Relaxed structures from a DFT study of cyclo[C(CHCH3)CHCHCHCH] adsorbed on Al-terminated RuAl(100)

They can include metastable forms and reference structures, such as a clean host or a free molecule. Learned potentials proposed many of the starting structures, and made any amorphous part.

A slab (Al48C7H8Ru36), relaxed in rev-vdW-DF2 with the first 48 atoms held:
99
Lattice="10.7907 0 0 -4.1503 9.9606 0 0 0 25" pbc="T T F"
Al 0 0 6
Al 4.15 0.83 6
Al 8.3 1.66 6
Al 1.66 2.49 6
Al 5.81 3.32 6
Al -0.83 4.15 6
Al 3.32 4.98 6
Al 7.471 5.81 6
Al 0.83 6.64 6
Al 4.98 7.471 6
Al -1.66 8.3 6
Al 2.49 9.131 6
Ru 2.075 0.415 7.496
Ru 6.225 1.245 7.496
Ru -0.415 2.075 7.496
Ru 3.735 2.905 7.496
Ru 7.886 3.735 7.496
Ru 1.245 4.565 7.496
Ru 5.395 5.395 7.496
Ru -1.245 6.225 7.496
Ru 2.905 7.056 7.496
Ru 7.055 7.886 7.496
Ru 0.415 8.716 7.496
Ru 4.565 9.546 7.496
Al 0 0 8.993
Al 4.15 0.83 8.993
Al 8.3 1.66 8.993
Al 1.66 2.49 8.993
Al 5.81 3.32 8.993
Al -0.83 4.15 8.993
Al 3.32 4.98 8.993
Al 7.471 5.81 8.993
Al 0.83 6.64 8.993
Al 4.98 7.471 8.993
Al -1.66 8.3 8.993
Al 2.49 9.131 8.993
Ru 2.075 0.415 10.489
Ru 6.225 1.245 10.489
Ru -0.415 2.075 10.489
Ru 3.735 2.905 10.489
Ru 7.886 3.735 10.489
Ru 1.245 4.565 10.489
Ru 5.395 5.395 10.489
Ru -1.245 6.225 10.489
Ru 2.905 7.056 10.489
Ru 7.055 7.886 10.489
Ru 0.415 8.716 10.489
Ru 4.565 9.546 10.489
Al 4.158 0.831 11.966
Al 8.296 1.675 11.985
Al 1.648 2.488 11.966
Al 5.817 3.339 11.986
Al -0.842 4.135 11.978
Al 3.331 4.987 11.971
Al 7.463 5.798 11.99
Al 0.832 6.644 11.964
Al 4.989 7.46 11.985
Al -1.667 8.294 11.971
Al 2.485 9.134 11.976
Al -4.138 9.958 11.986
Ru 2.079 0.415 13.502
Ru 6.235 1.246 13.529
Ru 3.732 2.916 13.51
Ru 1.243 4.565 13.507
Ru -1.243 6.213 13.515
Ru 2.916 7.068 13.515
Ru 0.423 8.715 13.523
Ru 4.575 9.55 13.466
Ru -0.433 2.044 13.554
Ru 7.886 3.702 13.581
Ru 5.387 5.431 13.58
Ru 7.037 7.894 13.556
Al 4.147 0.833 14.771
Al 1.656 2.485 14.764
Al 5.798 3.317 14.803
Al -0.822 4.128 14.796
Al 3.307 5 14.797
Al 7.476 5.818 14.805
Al 0.841 6.642 14.774
Al -1.657 8.301 14.77
Al 2.51 9.137 14.852
Al 0.044 0.002 14.956
Al 8.31 1.548 14.959
Al 4.946 7.58 14.952
C 10.781 0.002 17.086
C 8.313 0.7 17.13
C 4.635 8.362 17.095
C 3.195 8.553 17.225
C 5.228 9.682 17.179
C 2.915 9.912 17.241
H -0.058 2.168 17.348
H 6.082 0.393 17.397
H 1.567 1.457 17.449
H 2.467 7.755 17.367
H -3.541 9.09 17.351
H 5.136 7.494 17.537
H 8.416 1.696 17.574
C 0.505 1.291 17.705
H 0.435 1.278 18.808

A slab (Al48C7H8Ru36), relaxed in rev-vdW-DF2 with the first 48 atoms held:
99
Lattice="10.7907 0 0 -4.1503 9.9606 0 0 0 25" pbc="T T F"
Al 0 0 6
Al 4.15 0.83 6
Al 8.3 1.66 6
Al 1.66 2.49 6
Al 5.81 3.32 6
Al -0.83 4.15 6
Al 3.32 4.98 6
Al 7.471 5.81 6
Al 0.83 6.64 6
Al 4.98 7.471 6
Al -1.66 8.3 6
Al 2.49 9.131 6
Ru 2.075 0.415 7.496
Ru 6.225 1.245 7.496
Ru -0.415 2.075 7.496
Ru 3.735 2.905 7.496
Ru 7.886 3.735 7.496
Ru 1.245 4.565 7.496
Ru 5.395 5.395 7.496
Ru -1.245 6.225 7.496
Ru 2.905 7.056 7.496
Ru 7.055 7.886 7.496
Ru 0.415 8.716 7.496
Ru 4.565 9.546 7.496
Al 0 0 8.993
Al 4.15 0.83 8.993
Al 8.3 1.66 8.993
Al 1.66 2.49 8.993
Al 5.81 3.32 8.993
Al -0.83 4.15 8.993
Al 3.32 4.98 8.993
Al 7.471 5.81 8.993
Al 0.83 6.64 8.993
Al 4.98 7.471 8.993
Al -1.66 8.3 8.993
Al 2.49 9.131 8.993
Ru 2.075 0.415 10.489
Ru 6.225 1.245 10.489
Ru -0.415 2.075 10.489
Ru 3.735 2.905 10.489
Ru 7.886 3.735 10.489
Ru 1.245 4.565 10.489
Ru 5.395 5.395 10.489
Ru -1.245 6.225 10.489
Ru 2.905 7.056 10.489
Ru 7.055 7.886 10.489
Ru 0.415 8.716 10.489
Ru 4.565 9.546 10.489
Al 4.161 0.843 11.982
Al 8.295 1.639 11.986
Al 1.674 2.494 11.973
Al 5.812 3.304 11.992
Al -0.84 4.146 11.968
Al 3.3 4.967 11.975
Al 7.477 5.81 11.963
Al 0.84 6.648 11.966
Al 4.985 7.49 11.976
Al -1.665 8.302 11.968
Al 2.493 9.149 11.988
Al 6.631 9.957 11.974
Ru 2.074 0.416 13.517
Ru -0.412 2.07 13.518
Ru 7.871 3.721 13.53
Ru 1.235 4.567 13.516
Ru 5.371 5.396 13.451
Ru -1.231 6.231 13.508
Ru 2.937 7.043 13.51
Ru 7.038 7.884 13.536
Ru 0.411 8.724 13.531
Ru 6.223 1.28 13.584
Ru 3.759 2.938 13.561
Ru 4.573 9.508 13.579
Al 7.462 5.803 14.726
Al 4.143 0.853 14.803
Al 8.309 1.651 14.809
Al 1.675 2.501 14.777
Al -0.84 4.151 14.783
Al 0.862 6.646 14.777
Al -1.672 8.295 14.791
Al 2.489 9.114 14.792
Al -4.146 9.956 14.811
Al 3.279 4.995 14.926
Al 5.792 3.432 15.035
Al 4.984 7.37 14.972
C 5.609 4.044 17.04
C 4.696 5.2 17.133
C 3.269 5.125 17.204
C 5.022 6.613 17.166
H 6.63 4.363 17.318
H 2.722 4.204 17.413
H 6.025 6.972 17.417
H 4.247 2.396 17.547
C 2.752 6.443 17.509
C 3.81 7.332 17.51
H 1.708 6.679 17.714
H 3.757 8.404 17.702
H 5.953 2.054 17.869
C 5.189 2.847 17.907
H 5.036 3.122 18.965

A slab (Al48C7H8Ru36), relaxed in rev-vdW-DF2 with the first 48 atoms held:
99
Lattice="10.7907 0 0 -4.1503 9.9606 0 0 0 25" pbc="T T F"
Al 0 0 6
Al 4.15 0.83 6
Al 8.3 1.66 6
Al 1.66 2.49 6
Al 5.81 3.32 6
Al -0.83 4.15 6
Al 3.32 4.98 6
Al 7.471 5.81 6
Al 0.83 6.64 6
Al 4.98 7.471 6
Al -1.66 8.3 6
Al 2.49 9.131 6
Ru 2.075 0.415 7.496
Ru 6.225 1.245 7.496
Ru -0.415 2.075 7.496
Ru 3.735 2.905 7.496
Ru 7.886 3.735 7.496
Ru 1.245 4.565 7.496
Ru 5.395 5.395 7.496
Ru -1.245 6.225 7.496
Ru 2.905 7.056 7.496
Ru 7.055 7.886 7.496
Ru 0.415 8.716 7.496
Ru 4.565 9.546 7.496
Al 0 0 8.993
Al 4.15 0.83 8.993
Al 8.3 1.66 8.993
Al 1.66 2.49 8.993
Al 5.81 3.32 8.993
Al -0.83 4.15 8.993
Al 3.32 4.98 8.993
Al 7.471 5.81 8.993
Al 0.83 6.64 8.993
Al 4.98 7.471 8.993
Al -1.66 8.3 8.993
Al 2.49 9.131 8.993
Ru 2.075 0.415 10.489
Ru 6.225 1.245 10.489
Ru -0.415 2.075 10.489
Ru 3.735 2.905 10.489
Ru 7.886 3.735 10.489
Ru 1.245 4.565 10.489
Ru 5.395 5.395 10.489
Ru -1.245 6.225 10.489
Ru 2.905 7.056 10.489
Ru 7.055 7.886 10.489
Ru 0.415 8.716 10.489
Ru 4.565 9.546 10.489
Al 4.149 0.816 11.969
Al 8.304 1.656 11.965
Al 1.66 2.493 11.966
Al 5.812 3.341 11.972
Al -0.829 4.165 11.975
Al 3.341 4.965 11.976
Al 7.478 5.821 11.993
Al 0.807 6.652 11.979
Al 4.993 7.464 11.991
Al -1.677 8.289 11.992
Al 2.482 9.133 11.963
Al -4.145 9.95 11.974
Ru 2.071 0.417 13.526
Ru 6.226 1.257 13.501
Ru -0.412 2.078 13.518
Ru 3.737 2.896 13.509
Ru 7.897 3.736 13.524
Ru 1.269 4.6 13.502
Ru 2.901 7.032 13.458
Ru 4.571 9.523 13.519
Ru 5.375 5.421 13.57
Ru -1.215 6.235 13.587
Ru 7.014 7.877 13.58
Ru 0.406 8.696 13.554
Al 2.492 9.123 14.728
Al 10.78 0.004 14.803
Al 4.157 0.832 14.789
Al 8.302 1.641 14.776
Al 1.661 2.523 14.773
Al 5.807 3.333 14.776
Al -0.789 4.154 14.79
Al 7.467 5.804 14.808
Al -1.682 8.304 14.817
Al 3.317 4.938 14.918
Al 0.929 6.637 14.979
Al 4.861 7.454 15.046
C 3.07 6.359 17.139
C 4.177 7.328 17.056
H 3.008 9.197 17.113
C 3.223 4.937 17.174
C 1.642 6.611 17.191
H 4.181 4.453 17.377
C 1.938 4.347 17.495
C 0.995 5.354 17.524
H 1.225 7.583 17.468
H 5.056 6.904 17.576
H 4.691 9.382 17.612
H 1.762 3.287 17.686
H -0.07 5.238 17.726
C 3.836 8.69 17.657
H 3.499 8.616 18.707
